Relaxed structures: Fm-3m Pt(110) on I4/mmm La2BiO2(101)

8 cells of Pt(110) on 3 of La2BiO2(101), with [1-12] along [1-3-1]; the film is strained by +3.4% and −1.2% in the plane and −0.9% along its normal. The learned potential PET-MAD placed the film on the substrate, for up to three pairs of terminations. DFT then relaxed up to 6 Å on each side of the interface, with the rest of the substrate held and the rest of the film rigid, and the same atoms of each slab alone.

The interface (Bi9La18O18Pt72), relaxed in r2SCAN+rVV10:
117
Lattice="-6.0867 -7.3502 0 6.0867 -7.3502 0 0 0 36" pbc="T T F"
O -2.03 -7.838 6.531
O 2.028 -7.838 6.531
O -0.001 -0.488 6.531
La -4.06 -6.81 6.949
La -0.002 -6.81 6.949
La 4.056 -6.81 6.949
La -2.03 -9.57 8.212
La 2.028 -9.57 8.212
La -0.001 -2.219 8.212
O -4.06 -8.414 8.489
O -0.002 -8.414 8.489
O 4.055 -8.414 8.489
Bi -0.002 -12.284 9.058
Bi -2.031 -4.934 9.058
Bi 2.027 -4.934 9.058
O -2.029 -8.978 10.431
O 2.029 -8.978 10.431
O 0 -1.628 10.431
La -4.059 -7.819 10.861
La -0.001 -7.819 10.861
La 4.057 -7.819 10.861
La -2.047 -10.844 12.041
La 0.037 -3.498 12.036
La 2.012 -10.797 12.058
O -4.039 -9.665 12.341
O -0.043 -9.629 12.325
O 4.087 -9.648 12.31
Bi -2.293 -6.211 13.439
Bi 2.011 -6.222 13.435
Bi 0.443 -13.556 13.574
O -2.026 -10.247 14.327
O 1.967 -10.07 14.275
O 0.077 -2.879 14.292
La -0.078 -8.954 14.601
La 4.083 -9.021 14.571
La -4.05 -9.155 14.724
O -1.94 -3.408 15.956
La -1.91 -11.866 16.212
La 0.003 -4.552 16.152
La 2.061 -11.507 16.269
O -0.091 -10.501 16.368
O 2.09 -3.54 16.387
Bi 1.786 -8.068 17.202
Bi 5.562 -7.591 17.25
Bi -2.684 -7.026 17.194
Pt -0.499 -7.578 18.548
Pt 2.348 -3.761 18.548
Pt 0.846 -13.045 18.613
Pt 0.165 -10.309 18.552
Pt 3.876 -9.392 18.618
Pt -4.453 -8.512 18.63
Pt 3.239 -6.397 18.568
Pt -1.474 -4.861 18.655
Pt -1.398 -12.041 19.923
Pt 2.389 -11.248 19.895
Pt -2.139 -9.327 19.896
Pt 0.879 -5.648 19.888
Pt 0.018 -2.96 19.866
Pt 1.692 -8.404 20.017
Pt -2.949 -6.655 20.036
Pt 5.393 -7.532 20.065
Pt 2.379 -3.81 21.245
Pt 0.145 -10.252 21.295
Pt -0.613 -7.511 21.344
Pt 0.847 -13.013 21.386
Pt 3.901 -9.383 21.393
Pt -4.484 -8.465 21.379
Pt 3.151 -6.539 21.365
Pt -1.429 -4.776 21.387
Pt -1.414 -12.072 22.7
Pt 2.385 -11.2 22.705
Pt -2.169 -9.362 22.678
Pt 1.637 -8.421 22.725
Pt 5.427 -7.505 22.745
Pt -2.922 -6.624 22.731
Pt 0.89 -5.661 22.687
Pt 0.115 -2.938 22.684
Pt 0.879 -13.031 24.11
Pt 0.118 -10.275 24.11
Pt 3.922 -9.356 24.11
Pt -4.447 -8.437 24.11
Pt -0.643 -7.518 24.11
Pt 3.162 -6.6 24.11
Pt -1.404 -4.762 24.11
Pt 2.401 -3.843 24.11
Pt -1.403 -12.112 25.456
Pt 2.401 -11.193 25.456
Pt -2.164 -9.356 25.456
Pt 1.64 -8.437 25.456
Pt 5.444 -7.518 25.456
Pt -2.925 -6.6 25.456
Pt 0.879 -5.681 25.456
Pt 0.118 -2.925 25.456
Pt 0.88 -13.029 26.824
Pt 0.119 -10.273 26.824
Pt 3.924 -9.354 26.824
Pt -4.446 -8.436 26.824
Pt -0.641 -7.517 26.824
Pt 3.163 -6.598 26.824
Pt -1.402 -4.761 26.824
Pt 2.402 -3.842 26.824
Pt -1.398 -12.109 28.311
Pt 2.406 -11.19 28.311
Pt -2.159 -9.352 28.311
Pt 1.645 -8.434 28.311
Pt 5.449 -7.515 28.311
Pt -2.92 -6.596 28.311
Pt 0.884 -5.677 28.311
Pt 0.123 -2.921 28.311
Pt 0.886 -13.027 29.475
Pt 0.125 -10.27 29.475
Pt 3.929 -9.351 29.475
Pt -4.44 -8.433 29.475
Pt -0.636 -7.514 29.475
Pt 3.168 -6.595 29.475
Pt -1.397 -4.758 29.475
Pt 2.407 -3.839 29.475

The strained slab of Fm-3m Pt(110) alone (Pt72), relaxed in r2SCAN+rVV10:
72
Lattice="-6.0867 -7.3502 0 6.0867 -7.3502 0 0 0 24" pbc="T T F"
Pt 0.886 -13.012 6.667
Pt 0.125 -10.255 6.667
Pt 3.929 -9.337 6.667
Pt -4.44 -8.418 6.667
Pt -0.636 -7.499 6.667
Pt 3.168 -6.58 6.667
Pt -1.397 -4.743 6.667
Pt 2.407 -3.823 6.667
Pt -1.397 -12.092 7.772
Pt 2.407 -11.174 7.772
Pt -2.158 -9.336 7.772
Pt 1.647 -8.417 7.772
Pt 5.45 -7.499 7.772
Pt -2.919 -6.581 7.772
Pt 0.885 -5.661 7.772
Pt 0.124 -2.905 7.772
Pt 0.884 -13.011 9.319
Pt 0.123 -10.255 9.319
Pt 3.927 -9.336 9.319
Pt -4.442 -8.417 9.319
Pt -0.638 -7.499 9.319
Pt 3.167 -6.58 9.319
Pt -1.398 -4.742 9.319
Pt 2.406 -3.823 9.319
Pt -1.399 -12.092 10.602
Pt 2.405 -11.174 10.602
Pt -2.16 -9.336 10.602
Pt 1.645 -8.417 10.602
Pt 5.449 -7.498 10.602
Pt -2.92 -6.58 10.602
Pt 0.884 -5.661 10.602
Pt 0.123 -2.904 10.602
Pt 0.883 -13.011 12.008
Pt 0.123 -10.255 12.008
Pt 3.927 -9.336 12.008
Pt -4.442 -8.417 12.008
Pt -0.638 -7.499 12.008
Pt 3.166 -6.58 12.008
Pt -1.399 -4.742 12.008
Pt 2.405 -3.824 12.008
Pt -1.399 -12.092 13.355
Pt 2.405 -11.174 13.355
Pt -2.16 -9.336 13.355
Pt 1.644 -8.417 13.355
Pt 5.449 -7.499 13.355
Pt -2.921 -6.58 13.355
Pt 0.884 -5.661 13.355
Pt 0.123 -2.905 13.355
Pt 0.885 -13.01 14.723
Pt 0.124 -10.253 14.723
Pt 3.928 -9.335 14.723
Pt -4.441 -8.416 14.723
Pt -0.637 -7.497 14.723
Pt 3.167 -6.578 14.723
Pt -1.398 -4.741 14.723
Pt 2.406 -3.822 14.723
Pt -1.394 -12.089 16.21
Pt 2.41 -11.17 16.21
Pt -2.155 -9.333 16.21
Pt 1.65 -8.414 16.21
Pt 5.454 -7.495 16.21
Pt -2.915 -6.576 16.21
Pt 0.889 -5.658 16.21
Pt 0.128 -2.901 16.21
Pt 0.89 -13.007 17.374
Pt 0.129 -10.25 17.374
Pt 3.933 -9.332 17.374
Pt -4.436 -8.413 17.374
Pt -0.632 -7.494 17.374
Pt 3.173 -6.575 17.374
Pt -1.392 -4.738 17.374
Pt 2.412 -3.819 17.374

The interface (Bi9La18O18Pt72), relaxed in r2SCAN+rVV10:
117
Lattice="-6.0867 -7.3502 0 6.0867 -7.3502 0 0 0 35.84" pbc="T T F"
Bi -0.004 -11.684 6.738
Bi -2.033 -4.334 6.738
Bi 2.025 -4.334 6.738
O -2.028 -8.105 6.858
O 2.03 -8.105 6.858
O 0.001 -0.755 6.858
La -4.057 -7.08 7.04
La 0.001 -7.08 7.04
La 4.059 -7.08 7.04
La -2.029 -9.683 8.537
La 2.029 -9.683 8.537
La 0 -2.332 8.537
O -4.057 -8.489 8.894
O 0.001 -8.489 8.894
O 4.059 -8.489 8.894
Bi 0.001 -12.476 9.648
Bi -2.028 -5.125 9.648
Bi 2.03 -5.125 9.648
O -2.027 -9.055 10.877
O 2.03 -9.055 10.877
O 0.002 -1.705 10.877
La -4.058 -7.897 11.15
La 0 -7.897 11.15
La 4.058 -7.897 11.15
La 2.046 -10.729 12.525
La -0.01 -3.39 12.516
La -2.031 -10.67 12.566
O 4.065 -9.624 12.84
O -4.083 -9.563 12.852
O 0.022 -9.544 12.851
Bi -2.081 -6.232 13.58
Bi -0.347 -13.608 13.724
Bi 2.429 -6.263 13.704
O 2.039 -10.162 14.791
O -2.023 -10.035 14.813
O 0.007 -2.864 14.788
La -4.087 -9.015 15.243
La 0.013 -8.917 15.185
La 4.081 -9.167 15.311
La 0.093 -4.924 16.148
La 1.944 -12.109 16.21
La -1.974 -12.008 16.318
O -1.978 -3.993 16.337
O 2.037 -3.685 16.358
O 0.02 -10.77 16.456
Pt -5.062 -8.17 18.194
Pt -1.191 -7.313 18.156
Pt 3.184 -9.083 18.287
Pt 2.477 -6.437 18.294
Pt 0.251 -12.943 18.442
Pt -0.524 -10.116 18.358
Pt -2.029 -4.424 18.372
Pt 1.746 -3.569 18.394
Pt -2.792 -9.049 19.476
Pt 0.947 -8.206 19.543
Pt 4.743 -7.322 19.541
Pt -3.491 -6.395 19.457
Pt 0.218 -5.461 19.502
Pt -0.548 -2.562 19.521
Pt -2.078 -11.949 19.555
Pt 1.726 -10.978 19.558
Pt -0.617 -9.984 20.967
Pt 3.2 -9.079 21.031
Pt -5.121 -8.122 20.993
Pt -1.319 -7.217 20.972
Pt 2.44 -6.299 21.032
Pt -2.086 -4.476 20.953
Pt 1.683 -3.532 20.96
Pt 0.161 -12.736 21.086
Pt -2.145 -11.789 22.348
Pt 1.688 -10.897 22.344
Pt -2.878 -9.049 22.312
Pt 0.908 -8.144 22.331
Pt 4.722 -7.23 22.333
Pt -3.615 -6.295 22.307
Pt 0.154 -5.362 22.329
Pt -0.592 -2.624 22.323
Pt 0.162 -12.736 23.741
Pt -0.598 -9.98 23.741
Pt 3.206 -9.061 23.741
Pt -5.163 -8.143 23.741
Pt -1.359 -7.224 23.741
Pt 2.445 -6.305 23.741
Pt -2.12 -4.468 23.741
Pt 1.684 -3.549 23.741
Pt -2.12 -11.818 25.087
Pt 1.684 -10.899 25.087
Pt -2.881 -9.061 25.087
Pt 0.923 -8.142 25.087
Pt 4.728 -7.224 25.087
Pt -3.642 -6.305 25.087
Pt 0.163 -5.386 25.087
Pt -0.598 -2.63 25.087
Pt 0.164 -12.735 26.455
Pt -0.597 -9.979 26.455
Pt 3.207 -9.06 26.455
Pt -5.162 -8.141 26.455
Pt -1.358 -7.222 26.455
Pt 2.446 -6.303 26.455
Pt -2.119 -4.466 26.455
Pt 1.685 -3.547 26.455
Pt -2.115 -11.814 27.942
Pt 1.689 -10.895 27.942
Pt -2.876 -9.058 27.942
Pt 0.929 -8.139 27.942
Pt 4.733 -7.22 27.942
Pt -3.636 -6.301 27.942
Pt 0.168 -5.383 27.942
Pt -0.593 -2.626 27.942
Pt 0.169 -12.732 29.106
Pt -0.592 -9.976 29.106
Pt 3.212 -9.057 29.106
Pt -5.157 -8.138 29.106
Pt -1.353 -7.219 29.106
Pt 2.452 -6.301 29.106
Pt -2.114 -4.463 29.106
Pt 1.691 -3.544 29.106
